Relaxed point defects in Zr4AlSiFe6 (P-3m1)

Each is one defect in a periodic cell, named by the atoms that it adds and removes. Nearby atoms may have rearranged, and its site needn't be the most stable one. Unless it was free, the lattice is the bulk crystal's, which may come from another functional.

One Zr vacancy (Al8Fe48Si8Zr31, net moment 0.1 μB), relaxed in r2SCAN:
95
Lattice="5.0213 -8.6972 0 -10.0427 0 0 0 0 -16.4251" pbc="T T T"
Al -2.493 -4.338 -16.404
Al 2.493 -4.338 -16.404
Al 0 -0.021 -16.404
Zr 0 -5.827 -15.925
Zr -7.507 -1.435 -15.925
Zr -2.536 -1.435 -15.925
Fe -3.723 -7.992 -14.346
Fe -1.28 -7.958 -14.347
Fe 1.28 -7.958 -14.347
Fe 3.723 -7.992 -14.346
Fe -2.472 -5.826 -14.346
Fe 2.472 -5.826 -14.346
Fe -6.272 -3.576 -14.346
Fe -3.77 -3.576 -14.346
Fe -1.219 -3.603 -14.347
Fe 1.219 -3.603 -14.347
Fe -5.021 -1.478 -14.347
Fe 0 -1.492 -14.347
Zr -5.021 -5.798 -13.08
Zr 0 -5.804 -12.819
Zr -7.527 -1.446 -12.819
Zr -2.516 -1.446 -12.819
Si 5.021 -8.696 -12.32
Si -2.512 -4.349 -12.32
Si 2.512 -4.349 -12.32
Si -5.021 0 -12.301
Zr -2.532 -7.235 -11.806
Zr 2.532 -7.235 -11.806
Zr -5.021 -2.924 -11.806
Zr 0 -2.899 -11.814
Fe -5.021 -7.213 -10.302
Fe 0 -7.217 -10.274
Fe -6.247 -5.091 -10.302
Fe -3.796 -5.091 -10.302
Fe -1.23 -5.09 -10.282
Fe 1.23 -5.09 -10.282
Fe -7.53 -2.869 -10.282
Fe -2.513 -2.869 -10.282
Fe -8.76 -0.738 -10.282
Fe -6.303 -0.74 -10.274
Fe -3.739 -0.74 -10.274
Fe -1.283 -0.738 -10.282
Zr -2.508 -7.249 -8.734
Zr 2.508 -7.249 -8.734
Zr -5.021 -2.896 -8.734
Zr 0 -2.899 -8.741
Al -5.021 -8.695 -8.219
Al -7.53 -4.35 -8.219
Al -2.513 -4.35 -8.219
Al -5.021 0 -8.204
Zr -5.021 -5.798 -7.71
Zr 0 -5.795 -7.687
Zr -7.534 -1.451 -7.687
Zr -2.508 -1.451 -7.687
Fe -3.738 -7.956 -6.148
Fe -1.281 -7.958 -6.135
Fe 1.281 -7.958 -6.135
Fe 3.738 -7.956 -6.148
Fe -2.511 -5.831 -6.148
Fe 2.511 -5.831 -6.148
Fe -6.248 -3.608 -6.148
Fe -3.794 -3.608 -6.148
Fe -1.229 -3.609 -6.147
Fe 1.229 -3.609 -6.147
Fe -5.021 -1.479 -6.135
Fe 0 -1.48 -6.147
Zr -5.021 -5.798 -4.64
Zr 0 -5.804 -4.61
Zr -7.527 -1.447 -4.61
Zr -2.515 -1.447 -4.61
Si -2.505 -4.345 -4.116
Si 2.505 -4.345 -4.116
Si -5.021 0 -4.087
Si 0 -0.007 -4.116
Zr -2.517 -7.244 -3.56
Zr 2.517 -7.244 -3.56
Zr -5.021 -2.907 -3.56
Zr 0 -2.899 -3.59
Fe -5.021 -7.229 -2.096
Fe 0 -7.21 -2.05
Fe -6.26 -5.083 -2.096
Fe -3.782 -5.083 -2.096
Fe -1.234 -5.088 -2.057
Fe 1.234 -5.088 -2.057
Fe -7.53 -2.873 -2.057
Fe -2.512 -2.873 -2.057
Fe -8.764 -0.736 -2.057
Fe -6.31 -0.744 -2.05
Fe -3.733 -0.744 -2.05
Fe -1.279 -0.736 -2.057
Zr 0 -2.899 -0.5
Zr -2.701 -7.138 -0.429
Zr 2.701 -7.138 -0.429
Zr -5.021 -3.119 -0.429
Al -5.021 0 -0.005

One Fe vacancy (Al8Fe47Si8Zr32, net moment 1.6 μB), relaxed in r2SCAN:
95
Lattice="5.0213 -8.6972 0 -10.0427 0 0 0 0 -16.4251" pbc="T T T"
Al 2.509 -4.348 -16.422
Zr -5.018 -5.8 -15.904
Zr 0.001 -5.768 -15.92
Zr -7.557 -1.466 -15.92
Zr -2.516 -1.446 -15.911
Fe 3.73 -7.961 -14.355
Fe -3.736 -7.943 -14.37
Fe -2.521 -5.839 -14.37
Fe 2.506 -5.829 -14.355
Fe -6.253 -3.604 -14.355
Fe -3.794 -3.599 -14.355
Fe -1.233 -3.609 -14.356
Fe 1.226 -3.607 -14.359
Fe -0.002 -1.476 -14.356
Fe 1.261 -7.951 -14.347
Fe -5.038 -1.465 -14.347
Zr -5.01 -5.805 -12.822
Zr 0.011 -5.778 -12.819
Zr -7.543 -1.469 -12.819
Zr -2.511 -1.449 -12.823
Si -2.503 -4.349 -12.318
Si 2.511 -4.349 -12.318
Si -4.986 -0.021 -12.296
Si 0.004 -0.006 -12.318
Zr -2.506 -7.25 -11.8
Zr 2.517 -7.25 -11.807
Zr -5.016 -2.904 -11.807
Zr -0.003 -2.898 -11.811
Fe -5.012 -7.22 -10.284
Fe 0.006 -7.222 -10.279
Fe -6.245 -5.092 -10.281
Fe -3.785 -5.095 -10.284
Fe -1.225 -5.091 -10.273
Fe 1.229 -5.094 -10.286
Fe -7.527 -2.866 -10.286
Fe -2.504 -2.873 -10.278
Fe -8.757 -0.742 -10.273
Fe -6.296 -0.743 -10.279
Fe -3.726 -0.748 -10.264
Fe -1.275 -0.743 -10.278
Zr -2.507 -7.25 -8.73
Zr 2.514 -7.254 -8.733
Zr -5.015 -2.899 -8.733
Zr 0 -2.899 -8.734
Al -2.509 -4.35 -8.21
Al 2.512 -4.349 -8.216
Al -10.041 0 -8.21
Al -5.016 -0.003 -8.208
Zr -5.02 -5.799 -7.692
Zr 0.004 -5.799 -7.692
Zr -7.529 -1.452 -7.692
Zr -2.51 -1.45 -7.688
Fe -3.739 -7.957 -6.145
Fe -1.281 -7.958 -6.145
Fe 1.282 -7.955 -6.141
Fe 3.739 -7.955 -6.144
Fe -2.51 -5.829 -6.145
Fe 2.51 -5.828 -6.144
Fe -6.251 -3.609 -6.144
Fe -3.795 -3.609 -6.144
Fe -1.228 -3.608 -6.144
Fe 1.229 -3.609 -6.145
Fe -5.023 -1.481 -6.141
Fe 0 -1.481 -6.144
Zr -5.025 -5.796 -4.616
Zr -0.001 -5.797 -4.615
Zr -7.534 -1.449 -4.615
Zr -2.514 -1.448 -4.619
Si -0.004 -8.695 -4.101
Si 5.017 -8.696 -4.107
Si -2.514 -4.346 -4.107
Si 2.508 -4.347 -4.1
Zr -2.514 -7.246 -3.601
Zr 2.507 -7.246 -3.589
Zr -5.024 -2.897 -3.589
Zr -0.003 -2.897 -3.595
Fe -5.024 -7.217 -2.066
Fe -0.006 -7.214 -2.056
Fe -6.25 -5.089 -2.061
Fe -3.794 -5.086 -2.066
Fe -1.231 -5.085 -2.07
Fe 1.223 -5.086 -2.061
Fe -7.537 -2.864 -2.061
Fe -2.513 -2.866 -2.068
Fe -8.766 -0.74 -2.07
Fe -6.308 -0.737 -2.056
Fe -3.74 -0.74 -2.075
Fe -1.286 -0.739 -2.068
Zr -2.532 -7.235 -0.552
Zr 2.501 -7.248 -0.508
Zr -5.026 -2.891 -0.508
Zr -0.01 -2.893 -0.518
Al -2.512 -4.343 -0.003
Al -5.014 -0.004 -0.002
Al -0.005 -0.001 -0.003

One Al vacancy (Al7Fe48Si8Zr32), relaxed in r2SCAN:
95
Lattice="5.0213 -8.6972 0 -10.0427 0 0 0 0 -16.4251" pbc="T T T"
Zr -5.021 -5.83 -15.912
Zr 0 -5.798 -15.928
Zr -7.559 -1.434 -15.912
Zr -2.483 -1.434 -15.912
Fe -3.756 -7.967 -14.39
Fe -1.287 -7.956 -14.365
Fe 1.287 -7.956 -14.365
Fe 3.756 -7.967 -14.39
Fe -2.512 -5.834 -14.365
Fe 2.512 -5.834 -14.365
Fe -6.253 -3.61 -14.363
Fe -3.79 -3.61 -14.363
Fe -1.225 -3.604 -14.365
Fe 1.225 -3.604 -14.365
Fe -5.021 -1.477 -14.363
Fe 0 -1.461 -14.39
Zr -5.021 -5.794 -12.84
Zr 0 -5.798 -12.839
Zr -7.528 -1.452 -12.84
Zr -2.514 -1.452 -12.84
Si -2.51 -4.349 -12.323
Si 2.51 -4.349 -12.323
Si -5.021 0.001 -12.323
Si 0 0 -12.327
Zr -2.51 -7.248 -11.811
Zr 2.51 -7.248 -11.811
Zr -5.021 -2.899 -11.813
Zr 0 -2.899 -11.811
Fe -5.021 -7.215 -10.281
Fe 0 -7.217 -10.282
Fe -6.25 -5.089 -10.282
Fe -3.793 -5.089 -10.282
Fe -1.229 -5.089 -10.282
Fe 1.229 -5.089 -10.282
Fe -7.532 -2.868 -10.282
Fe -2.511 -2.868 -10.282
Fe -8.759 -0.741 -10.281
Fe -6.304 -0.74 -10.282
Fe -3.739 -0.74 -10.282
Fe -1.283 -0.741 -10.281
Zr -2.51 -7.247 -8.735
Zr 2.51 -7.247 -8.735
Zr -5.021 -2.899 -8.734
Zr 0 -2.9 -8.735
Al -2.511 -4.349 -8.212
Al 2.511 -4.349 -8.212
Al -5.021 0 -8.212
Al 0 0 -8.212
Zr -5.021 -5.798 -7.69
Zr 0 -5.798 -7.691
Zr -7.532 -1.45 -7.69
Zr -2.511 -1.45 -7.69
Fe -3.738 -7.956 -6.144
Fe -1.282 -7.957 -6.143
Fe 1.282 -7.957 -6.143
Fe 3.738 -7.956 -6.144
Fe -2.511 -5.829 -6.143
Fe 2.511 -5.829 -6.143
Fe -6.25 -3.609 -6.143
Fe -3.792 -3.609 -6.143
Fe -1.228 -3.608 -6.143
Fe 1.228 -3.608 -6.143
Fe -5.021 -1.48 -6.143
Fe 0 -1.482 -6.144
Zr -5.021 -5.798 -4.614
Zr 0 -5.798 -4.612
Zr -7.532 -1.45 -4.614
Zr -2.511 -1.45 -4.614
Si -2.511 -4.348 -4.102
Si 2.511 -4.348 -4.102
Si -5.021 -0.001 -4.102
Si 0 0 -4.098
Zr -2.507 -7.246 -3.585
Zr 2.507 -7.246 -3.585
Zr -5.021 -2.899 -3.586
Zr 0 -2.903 -3.585
Fe 0 -7.22 -2.062
Fe -6.246 -5.093 -2.061
Fe -3.796 -5.093 -2.061
Fe -1.232 -5.087 -2.062
Fe 1.232 -5.087 -2.062
Fe -7.534 -2.863 -2.061
Fe -2.509 -2.863 -2.061
Fe -6.309 -0.741 -2.061
Fe -3.734 -0.741 -2.061
Fe -5.021 -7.236 -2.035
Fe -8.778 -0.73 -2.035
Fe -1.265 -0.73 -2.035
Zr -2.538 -7.263 -0.513
Zr 2.538 -7.263 -0.513
Zr -5.021 -2.899 -0.497
Zr 0 -2.868 -0.513
Al -2.511 -4.349 0
Al 2.511 -4.349 0
Al -5.021 0 0

One Si vacancy (Al8Fe48Si7Zr32, net moment 0.5 μB), relaxed in r2SCAN:
95
Lattice="5.0213 -8.6972 0 -10.0427 0 0 0 0 -16.4251" pbc="T T T"
Al -7.53 -4.348 -16.421
Al -2.513 -4.348 -16.421
Al -5.021 -0.002 -16.421
Al 0 0 -16.405
Zr -5.021 -5.799 -15.893
Zr 0 -5.798 -15.894
Zr -7.533 -1.449 -15.893
Zr -2.51 -1.449 -15.893
Fe -1.283 -7.958 -14.353
Fe 1.283 -7.958 -14.353
Fe -2.512 -5.829 -14.353
Fe 2.512 -5.829 -14.353
Fe -6.251 -3.609 -14.354
Fe -3.791 -3.609 -14.354
Fe -1.229 -3.607 -14.353
Fe 1.229 -3.607 -14.353
Fe -5.021 -1.479 -14.354
Fe -3.745 -7.96 -14.321
Fe 3.745 -7.96 -14.321
Fe 0 -1.474 -14.321
Zr -5.021 -5.777 -12.823
Zr 0 -5.798 -12.825
Zr -7.514 -1.46 -12.823
Zr -2.529 -1.46 -12.823
Si -2.511 -4.349 -12.319
Si 2.511 -4.349 -12.319
Si -5.021 0 -12.319
Zr -2.492 -7.237 -11.815
Zr 2.492 -7.237 -11.815
Zr -5.021 -2.899 -11.813
Zr 0 -2.92 -11.815
Fe -5.021 -7.224 -10.317
Fe 0 -7.218 -10.283
Fe -6.25 -5.09 -10.285
Fe -3.792 -5.09 -10.285
Fe -1.23 -5.088 -10.283
Fe 1.23 -5.088 -10.283
Fe -7.533 -2.868 -10.285
Fe -2.51 -2.868 -10.285
Fe -8.766 -0.737 -10.317
Fe -6.304 -0.739 -10.285
Fe -3.739 -0.739 -10.285
Fe -1.276 -0.737 -10.317
Zr -2.512 -7.248 -8.745
Zr 2.512 -7.248 -8.745
Zr -5.021 -2.899 -8.744
Zr 0 -2.898 -8.745
Al 0 -8.695 -8.217
Al -2.509 -4.35 -8.217
Al 2.509 -4.35 -8.217
Al 0 0 -8.232
Zr -5.021 -5.792 -7.696
Zr 0 -5.798 -7.693
Zr -7.527 -1.452 -7.696
Zr -2.516 -1.452 -7.696
Fe -3.739 -7.957 -6.16
Fe 3.739 -7.957 -6.16
Fe -6.25 -3.608 -6.151
Fe -3.793 -3.608 -6.151
Fe -5.021 -1.481 -6.151
Fe 0 -1.481 -6.16
Fe -1.281 -7.956 -6.148
Fe 1.281 -7.956 -6.148
Fe -2.509 -5.828 -6.148
Fe 2.509 -5.828 -6.148
Fe -1.229 -3.61 -6.148
Fe 1.229 -3.61 -6.148
Zr -5.021 -5.798 -4.618
Zr 0 -5.798 -4.616
Zr -7.532 -1.45 -4.618
Zr -2.511 -1.45 -4.618
Si -2.511 -4.349 -4.106
Si 2.511 -4.349 -4.106
Si -5.021 0 -4.106
Si 0 0 -4.106
Zr -2.511 -7.248 -3.595
Zr 2.511 -7.248 -3.595
Zr -5.021 -2.899 -3.597
Zr 0 -2.899 -3.595
Fe -5.021 -7.216 -2.052
Fe 0 -7.217 -2.062
Fe -6.25 -5.087 -2.064
Fe -3.793 -5.087 -2.064
Fe -1.228 -5.089 -2.062
Fe 1.228 -5.089 -2.062
Fe -7.53 -2.869 -2.064
Fe -2.512 -2.869 -2.064
Fe -8.76 -0.74 -2.052
Fe -6.302 -0.741 -2.064
Fe -3.741 -0.741 -2.064
Fe -1.282 -0.74 -2.052
Zr -2.506 -7.245 -0.516
Zr 2.506 -7.245 -0.516
Zr -5.021 -2.899 -0.52
Zr 0 -2.905 -0.516
